Relaxed structures from a DFT study of the aqueous equilibrium [Au(OH)3(H2O)] ⇌ [Au(OH)4]⁻ + H⁺

They can include metastable forms and fragments. Learned potentials proposed many of the starting structures.

A dissolved species (1 Au, 5 H and 4 O atoms, singlet), relaxed in B3LYP-D4 in a continuum of water:
10
pbc="F F F"
Au -0.119 -0.102 0.196
O -1.505 1.13 0.926
O 1.2 -1.357 -0.617
O -0.674 0.517 -1.719
O 0.342 -0.677 2.007
H 0.048 0.359 -2.358
H 2.082 -0.985 -0.453
H 0.993 -1.391 1.888
H -1.492 1.035 1.892
H -0.875 1.471 -1.761

A dissolved species with 12 outer waters (1 Au, 29 H and 16 O atoms, singlet), relaxed in B3LYP-D4 in a continuum of water:
46
pbc="F F F"
Au -0.106 -0.883 1.528
O -1.689 0.175 2.163
O 1.446 -1.956 0.872
O -0.123 0.264 -0.186
O -0.214 -1.922 3.19
H 0.729 0.285 -0.757
H 2.211 -1.327 0.839
H 0.471 -2.622 3.144
H -1.825 -0.039 3.1
H -0.437 1.196 0.028
O -2.28 -0.729 -1.724
H -1.478 -0.362 -1.299
H -2.951 -0.659 -1.01
O -1.245 2.45 0.744
H -1.492 1.832 1.473
H -2.083 2.579 0.234
O -1.23 -3.138 -2.439
H -1.398 -3.258 -3.386
H -1.695 -2.295 -2.199
O 1.916 0.144 -1.73
H 1.783 -0.811 -1.966
H 1.788 0.675 -2.552
O 1.111 3.789 1.107
H 1.488 3.95 0.229
H 0.224 3.391 0.935
O 2.421 1.75 2.395
H 3.087 2.155 2.971
H 1.984 2.509 1.934
O 3.458 -0.075 0.607
H 3.123 0.617 1.228
H 3.08 0.163 -0.265
O -3.684 2.444 -0.513
H -3.621 2.359 -1.476
H -3.853 1.528 -0.188
O 1.419 -2.523 -1.8
H 1.371 -2.412 -0.817
H 0.498 -2.746 -2.072
O -3.806 -0.111 0.524
H -4.563 -0.534 0.956
H -3.078 -0.073 1.202
O 1.556 1.672 -3.982
H 1.748 2.606 -3.799
H 0.63 1.669 -4.272
O 1.911 -3.835 2.709
H 1.836 -3.211 1.937
H 1.561 -4.679 2.386

A dissolved species with 12 outer waters (1 Au, 29 H and 16 O atoms, singlet), relaxed in B3LYP-D4 in a continuum of water:
46
pbc="F F F"
Au -0.372 -0.996 0.54
O -2.231 -0.263 0.71
O 1.486 -1.699 0.34
O -0.603 -0.727 -1.471
O -0.262 -1.146 2.509
H 0.18 -1.015 -2.062
H 2.06 -0.898 0.193
H 0.504 -1.72 2.736
H -2.613 -0.582 1.557
H -0.683 0.276 -1.618
O -3.166 1.841 -2.996
H -3.496 1.081 -2.45
H -3.155 1.513 -3.908
O 1.908 1.429 -2.456
H 0.981 1.715 -2.282
H 2.321 2.148 -2.958
O -0.743 1.862 -1.781
H -1.579 1.954 -2.307
H -0.976 2.166 -0.87
O 1.318 -1.224 -3.121
H 1.753 -0.352 -3.002
H 1.899 -1.9 -2.695
O 2.032 -2.79 2.717
H 1.992 -2.427 1.791
H 2.778 -2.334 3.136
O -3.981 -0.175 -1.337
H -3.991 -1.042 -1.769
H -3.32 -0.264 -0.598
O -1.538 2.322 0.831
H -2.277 2.935 0.965
H -1.936 1.408 0.827
O -2.829 -1.247 3.322
H -1.855 -1.359 3.19
H -3.189 -2.146 3.326
O 2.466 -3.207 -1.64
H 2.083 -2.72 -0.86
H 3.421 -3.227 -1.482
O 3.045 0.468 -0.101
H 2.873 1.106 0.633
H 2.675 0.886 -0.911
O 2.546 2.191 1.992
H 1.672 1.957 2.403
H 3.196 2.094 2.704
O 0.098 1.576 3.012
H -0.491 1.932 2.311
H 0 0.598 2.928

A dissolved species with 12 outer waters (1 Au, 29 H and 16 O atoms, singlet), relaxed in B3LYP-D4 in a continuum of water:
46
pbc="F F F"
Au -1.413 -0.058 0.74
O -2.615 1.402 1.386
O -0.244 -1.529 0.032
O -1.762 0.652 -1.156
O -1.087 -0.67 2.594
H -1.403 -0.005 -1.829
H 0.687 -1.196 0.12
H -0.971 -1.646 2.553
H -2.843 1.214 2.32
H -1.238 1.532 -1.281
O -1.113 3.581 1.201
H -1.577 4.371 1.514
H -1.739 2.809 1.335
O 1.475 2.792 1.884
H 1.434 1.895 2.296
H 0.541 3.075 1.755
O -0.648 -1.273 -2.575
H -0.447 -1.575 -1.646
H -1.273 -1.933 -2.961
O -2.41 -3.108 -3.643
H -3.184 -2.686 -4.05
H -2.016 -3.632 -4.358
O -0.583 -3.384 1.949
H -0.37 -2.833 1.149
H 0.276 -3.668 2.296
O 1.546 0.181 2.831
H 0.61 -0.128 2.829
H 1.92 -0.2 2.009
O 2.075 2.044 -0.627
H 1.94 2.386 0.302
H 2.862 2.498 -0.965
O 1.822 -1.253 -3.752
H 0.911 -1.228 -3.362
H 2.012 -0.337 -4.005
O -0.459 2.848 -1.365
H 0.486 2.59 -1.235
H -0.706 3.272 -0.509
O 2.323 -0.589 0.217
H 2.3 0.316 -0.171
H 2.812 -1.146 -0.436
O -2.991 0.478 4.111
H -2.255 -0.042 3.699
H -2.557 1.063 4.75
O 3.531 -2.06 -1.766
H 3.415 -3.017 -1.666
H 2.926 -1.804 -2.509

A dissolved species (1 Au, 4 H and 4 O atoms, charge -1, singlet), relaxed in B3LYP-D4 in a continuum of water:
9
pbc="F F F"
Au 0.001 -0.005 0.002
O 0.745 -0.67 -1.733
O -1.822 -0.632 -0.536
O -0.742 0.66 1.738
O 1.823 0.624 0.54
H 0.004 1.052 2.219
H -0.004 -1.042 -2.225
H 2.414 0.403 -0.196
H -2.417 -0.39 0.192

A dissolved species (1 Au, 4 H and 4 O atoms, charge -1, singlet), relaxed in B3LYP-D4 in a continuum of water:
9
pbc="F F F"
Au 0.125 0.194 0.079
O -0.27 1.999 0.85
O 2.056 0.547 0.473
O 0.636 -1.576 -0.705
O -1.833 -0.06 -0.251
H -1.223 2.138 0.73
H 2.524 -0.273 0.247
H -0.088 -2.195 -0.52
H -1.926 -0.773 -0.903

A dissolved species (1 Au, 2 H and 3 O atoms, charge -1, singlet), relaxed in B3LYP-D4 in a continuum of water:
6
pbc="F F F"
Au 0.521 0.242 0.675
O -0.453 -1.225 -0.332
O 1.345 0.685 2.284
O 0.212 1.122 -1.109
H -1.332 -1.271 0.081
H -0.293 0.446 -1.598

A dissolved species (1 Au, 2 H and 3 O atoms, charge -1, singlet), relaxed in B3LYP-D4 in a continuum of water:
6
pbc="F F F"
Au 0.377 -0.48 0.108
O 1.516 -1.914 0.425
O -0.797 0.869 1.068
O -0.401 0.628 -1.404
H -0.671 0.665 2.009
H -0.024 0.232 -2.207

A dissolved species (1 Au, 4 H and 4 O atoms, charge -1, singlet), relaxed in B3LYP-D4 in a continuum of water:
9
pbc="F F F"
Au -0.181 0.104 -0.08
O -0.231 -0.103 1.909
O 1.821 0.088 -0.094
O -0.234 0.31 -2.07
O -2.181 0.189 -0.105
H -2.467 0.069 0.815
H 2.083 -0.839 -0.211
H 0.697 -0.166 2.186
H 0.694 0.347 -2.351

A dissolved species with 12 outer waters (1 Au, 28 H and 16 O atoms, charge -1, singlet), relaxed in B3LYP-D4 in a continuum of water:
45
pbc="F F F"
Au -0.553 -0.013 0.955
O -0.404 1.899 1.532
O 1.39 -0.178 1.411
O -0.551 -1.919 0.332
O -2.5 0.228 0.558
H -1.301 2.286 1.508
H 1.597 -1.128 1.521
H -1.455 -2.298 0.401
H -2.7 -0.187 -0.311
O 3.395 2.886 -0.017
H 3.921 3.642 -0.318
H 2.45 3.092 -0.253
O 0.807 0.967 -2.457
H 1.604 0.688 -1.931
H 1.146 1.201 -3.334
O -3.173 2.759 1.048
H -3.741 2.751 1.832
H -3.051 1.8 0.809
O -3.922 -1.289 2.257
H -4.841 -0.983 2.239
H -3.423 -0.652 1.674
O 2.823 0.259 -0.805
H 2.276 0.118 0.02
H 3.281 1.11 -0.642
O 3.003 1.734 2.55
H 3.231 2.222 1.732
H 2.388 1.034 2.229
O 3.469 -2.395 -1.057
H 3.387 -1.413 -1.009
H 4.396 -2.581 -0.848
O -0.445 -1.545 -2.372
H -0.024 -0.661 -2.468
H -0.385 -1.738 -1.401
O 1.775 -3.045 1.12
H 0.875 -2.789 0.8
H 2.368 -2.887 0.352
O -3.179 -3.07 0.221
H -3.558 -2.555 0.969
H -3.31 -2.488 -0.557
O -3.071 -1.135 -1.832
H -2.154 -1.254 -2.195
H -3.616 -0.802 -2.559
O 0.759 3.143 -0.593
H 0.675 2.476 -1.307
H 0.337 2.707 0.196

A dissolved species with 12 outer waters (1 Au, 28 H and 16 O atoms, charge -1, singlet), relaxed in B3LYP-D4 in a continuum of water:
45
pbc="F F F"
Au 0.137 0.472 -0.139
O 0.301 2.235 0.787
O 2.143 0.366 -0.124
O 0.048 -1.277 -1.119
O -1.85 0.685 -0.061
H -0.599 2.479 1.058
H 2.39 -0.563 -0.28
H -0.853 -1.648 -0.992
H -2.249 -0.161 -0.36
O 0.452 -0.683 3.385
H 0.606 -1.578 3
H 1.232 -0.152 3.099
O -2.598 -1.968 -0.615
H -2.818 -2.248 0.311
H -3.286 -2.335 -1.189
O -0.174 2.196 -3.612
H -0.006 1.228 -3.628
H -0.944 2.317 -3.013
O 0.405 -0.554 -3.694
H 0.247 -0.869 -2.764
H -0.232 -1.041 -4.237
O -2.345 2.613 -1.875
H -3.194 2.424 -2.302
H -2.227 1.893 -1.199
O 2.691 0.743 2.504
H 3.496 0.246 2.713
H 2.557 0.619 1.526
O 2.072 -2.648 -0.124
H 1.269 -2.259 -0.573
H 2.385 -3.36 -0.702
O 1.211 4.127 -0.907
H 0.856 3.458 -0.259
H 1.608 4.82 -0.358
O 0.861 -3.197 2.276
H 1.451 -3.728 2.83
H 1.351 -3.074 1.425
O -2.097 0.03 2.65
H -1.157 -0.161 2.895
H -2.05 0.357 1.721
O -2.969 -2.473 2.026
H -2.699 -1.565 2.33
H -3.888 -2.576 2.315
O 3.129 2.275 -1.847
H 2.516 3.003 -1.607
H 2.822 1.534 -1.273

A dissolved species with 12 outer waters (1 Au, 28 H and 16 O atoms, charge -1, singlet), relaxed in B3LYP-D4 in a continuum of water:
45
pbc="F F F"
Au 0.368 -0.768 -0.654
O 0.016 1.175 -0.34
O 2.272 -0.392 -0.163
O 0.77 -2.696 -1.04
O -1.581 -1.059 -1.032
H -0.828 1.262 0.143
H 2.803 -1.187 -0.375
H 0.455 -3.195 -0.247
H -1.645 -1.77 -1.702
O -3.341 0.968 -1.049
H -4.221 0.566 -0.998
H -2.706 0.203 -1.101
O 1.885 0.372 2.448
H 1.842 1.33 2.26
H 2.093 -0.006 1.557
O -0.968 4.352 1.118
H -1.052 4.772 0.249
H -0.066 3.948 1.118
O -0.196 -3.959 1.232
H -0.939 -3.317 1.388
H -0.628 -4.807 1.054
O 1.387 2.895 1.155
H 2.157 3.22 0.664
H 0.974 2.208 0.56
O -0.898 0.035 2.847
H -1.328 0.74 2.313
H 0.069 0.126 2.678
O -2.3 1.905 1.322
H -1.944 2.815 1.195
H -2.791 1.667 0.5
O 0.575 2.769 -2.419
H 0.259 2.201 -1.667
H 0.462 3.679 -2.107
O -1.137 -3.264 -2.866
H -1.593 -4.075 -2.596
H -0.366 -3.184 -2.244
O -2.117 -2.05 1.496
H -2.042 -1.72 0.567
H -1.666 -1.349 2.026
O 3.44 -2.882 -1.064
H 3.715 -3.461 -0.337
H 2.447 -2.952 -1.088
O 3.167 1.744 -1.677
H 2.339 2.164 -1.987
H 2.858 0.976 -1.137

A dissolved species with 12 outer waters (1 Au, 28 H and 16 O atoms, charge -1, singlet), relaxed in B3LYP-D4 in a continuum of water:
45
pbc="F F F"
Au 0.18 0.749 -0.107
O -0.383 2.26 1.09
O 1.963 0.884 0.786
O 0.873 -0.742 -1.257
O -1.659 0.692 -0.918
H -1.318 2.476 0.886
H 2.495 0.108 0.514
H 0.18 -0.991 -1.908
H -1.64 0.138 -1.725
O -1.361 -1.397 -2.778
H -1.455 -1.705 -3.692
H -1.715 -2.116 -2.193
O -0.288 0.974 3.473
H -0.346 1.519 2.643
H -0.949 1.352 4.071
O -2.19 -3.124 -0.834
H -1.325 -3.165 -0.365
H -2.684 -2.446 -0.321
O 3.009 2.869 -0.762
H 2.297 3.536 -0.64
H 2.724 2.146 -0.145
O 2.768 -3.49 1.337
H 1.819 -3.341 1.088
H 2.987 -4.366 0.986
O 3.414 -1.349 -0.37
H 3.293 -2.123 0.224
H 2.566 -1.288 -0.861
O 0.254 -2.798 0.537
H 0.525 -2.094 -0.099
H -0.172 -2.307 1.286
O -3.041 2.756 0.06
H -2.984 3.551 -0.49
H -2.65 2.032 -0.49
O -1.141 -1.505 2.517
H -1.91 -1.27 1.949
H -0.816 -0.644 2.87
O 0.791 4.456 -0.048
H 0.208 4.693 -0.785
H 0.351 3.676 0.381
O 2.463 1.045 -2.873
H 2.658 1.738 -2.204
H 1.942 0.38 -2.374
O -3.111 -0.935 0.646
H -2.629 -0.268 0.081
H -3.99 -0.566 0.815

A dissolved species with 12 outer waters (1 Au, 28 H and 16 O atoms, charge -1, singlet), relaxed in B3LYP-D4 in a continuum of water:
45
pbc="F F F"
Au -0.668 -0.428 -0.599
O -0.499 1.313 0.373
O 1.264 -0.301 -1.147
O -0.841 -2.147 -1.616
O -2.517 -0.562 0.133
H -1.359 1.447 0.804
H 1.358 -0.766 -2.003
H -0.619 -2.852 -0.96
H -3.156 -0.605 -0.616
O -2.97 -2.66 -3.126
H -2.178 -2.512 -2.535
H -3.291 -3.547 -2.903
O 2.155 -2.246 0.638
H 2.256 -1.77 1.494
H 1.907 -1.539 -0.007
O -0.115 -3.838 0.478
H 0.685 -3.281 0.639
H -0.83 -3.45 1.034
O 1.072 -2.01 -3.494
H 1.68 -2.757 -3.396
H 0.336 -2.188 -2.849
O -2.282 -2.656 1.8
H -2.457 -1.906 1.166
H -3.061 -3.229 1.739
O 2.347 -0.767 2.99
H 3.249 -0.715 3.338
H 2.173 0.124 2.591
O 0.637 5.527 0.872
H 0.959 5.041 1.674
H -0.224 5.891 1.129
O 1.752 1.613 1.8
H 0.856 1.466 1.392
H 2.312 1.747 0.999
O -4.388 -0.651 -1.962
H -5.243 -0.971 -1.638
H -3.984 -1.424 -2.435
O 1.553 4.055 2.992
H 2.442 4.318 3.276
H 1.666 3.155 2.589
O 0.435 3.496 -1.032
H 0.471 4.223 -0.369
H 0.017 2.739 -0.555
O 2.761 1.921 -0.783
H 2.08 2.614 -0.939
H 2.259 1.087 -0.977

A dissolved species with 12 outer waters (1 Au, 28 H and 16 O atoms, charge -1, singlet), relaxed in B3LYP-D4 in a continuum of water:
45
pbc="F F F"
Au -0.4 0.403 -0.523
O -0.913 1.722 0.889
O 1.408 1.274 -0.56
O 0.214 -0.859 -1.955
O -2.24 -0.374 -0.428
H -1.888 1.795 0.876
H 1.998 0.667 -1.035
H -0.427 -1.603 -2.003
H -2.284 -1.152 -1.02
O -2.489 -1.899 1.872
H -2.022 -2.695 1.546
H -2.414 -1.276 1.111
O 0.281 0.588 -4.235
H -0.622 0.629 -4.581
H 0.219 0.017 -3.422
O 1.429 -2.993 1.2
H 1.293 -2.217 1.797
H 1.855 -2.631 0.387
O 0.979 -0.856 2.892
H 1.288 -1.064 3.786
H 1.523 -0.074 2.605
O -3.832 1.554 0.519
H -3.408 0.794 0.047
H -4.111 2.161 -0.182
O 0.206 4.13 0.809
H -0.504 4.776 0.935
H -0.247 3.237 0.793
O 1.838 3.736 2.951
H 1.248 3.976 2.19
H 2.594 4.338 2.883
O 1.035 2.914 -2.807
H 0.75 2.177 -3.39
H 1.193 2.459 -1.949
O -0.994 -3.949 0.598
H -1.01 -4.9 0.777
H -0.068 -3.639 0.816
O -1.744 -2.816 -1.758
H -2.058 -3.441 -2.428
H -1.496 -3.352 -0.962
O 2.453 1.202 1.947
H 2.27 2.081 2.351
H 2.082 1.263 1.029
O 2.518 -1.942 -1.114
H 2.824 -2.597 -1.759
H 1.676 -1.567 -1.495
